Relaxed crystal structures

Ca4Al2Si2O11 (C2), relaxed in r2SCAN:
{"group": "C2", "cell": {"a": 9.146, "b": 5.206, "c": 9.125, "beta": 109.52}, "sites": [["Ca", "2a", 0, 0, 0], ["Ca", "2b", 0, 0.5685, 0.5], ["Ca", "4c", 0.2382, 0.5061, 0.2215], ["Al", "4c", 0.1277, 0.507, 0.8793], ["Si", "4c", 0.1095, 0.0157, 0.3389], ["O", "2a", 0, 0.5334, 0], ["O", "4c", 0.0163, 0.7931, 0.7535], ["O", "4c", 0.0203, 0.2893, 0.2812], ["O", "4c", 0.1662, 0.9541, 0.5193], ["O", "4c", 0.2249, 0.2251, 0.9906], ["O", "4c", 0.2483, 0.9957, 0.2622]]}

Al9Si2O16(BO3) (Cm), relaxed in r2SCAN:
{"group": "Cm", "cell": {"a": 14.981, "b": 5.745, "c": 7.605, "beta": 92.49}, "sites": [["Al", "2a", 0, 0, 0], ["Al", "2a", 0.0448, 0, 0.6464], ["Al", "2a", 0.1971, 0, 0.9845], ["Al", "2a", 0.309, 0, 0.4632], ["Al", "2a", 0.5414, 0, 0.643], ["Al", "4b", 0.1243, 0.2432, 0.3139], ["Al", "4b", 0.3637, 0.2472, 0.7969], ["Si", "2a", 0.4507, 0, 0.1424], ["Si", "2a", 0.6962, 0, 0.9706], ["B", "2a", 0.7701, 0, 0.5111], ["O", "2a", 0.0599, 0, 0.2047], ["O", "2a", 0.0966, 0, 0.8592], ["O", "2a", 0.197, 0, 0.3887], ["O", "2a", 0.2909, 0, 0.8582], ["O", "2a", 0.3799, 0, 0.2914], ["O", "2a", 0.4264, 0, 0.6912], ["O", "2a", 0.5539, 0, 0.2223], ["O", "2a", 0.6158, 0, 0.8258], ["O", "2a", 0.696, 0, 0.4016], ["O", "2a", 0.7934, 0, 0.8804], ["O", "2a", 0.9412, 0, 0.7556], ["O", "4b", 0.0603, 0.2471, 0.5225], ["O", "4b", 0.1942, 0.269, 0.0966], ["O", "4b", 0.308, 0.2905, 0.5681], ["O", "4b", 0.4374, 0.23, 0.0128]]}

MgAl10O16 (Cm), relaxed in r2SCAN:
{"group": "Cm", "cell": {"a": 9.657, "b": 5.654, "c": 9.771, "beta": 109.67}, "sites": [["Mg", "2a", -0.0112, 0, -0.0144], ["Al", "2a", 0.1333, 0, 0.3838], ["Al", "2a", 0.4956, 0, 0.5037], ["Al", "2a", 0.6291, 0, 0.8733], ["Al", "2a", 0.3009, 0, 0.9332], ["Al", "2a", 0.8276, 0, 0.4515], ["Al", "2a", 0.5599, 0, 0.1878], ["Al", "4b", 0.8119, 0.2486, 0.6882], ["Al", "4b", 0.3124, 0.2465, 0.1872], ["O", "2a", 0.2004, 0, 0.5727], ["O", "2a", 0.4341, 0, 0.3052], ["O", "2a", 0.6922, 0, 0.0779], ["O", "2a", 0.9165, 0, 0.7828], ["O", "2a", 0.4297, 0, 0.8136], ["O", "4b", 0.2051, 0.2484, 0.8234], ["O", "2a", 0.9288, 0, 0.31], ["O", "4b", 0.6903, 0.2331, 0.3062], ["O", "2a", 0.2042, 0, 0.0744], ["O", "4b", 0.9324, 0.2775, 0.076], ["O", "2a", 0.6914, 0, 0.5573], ["O", "4b", 0.4188, 0.2484, 0.5528]]}
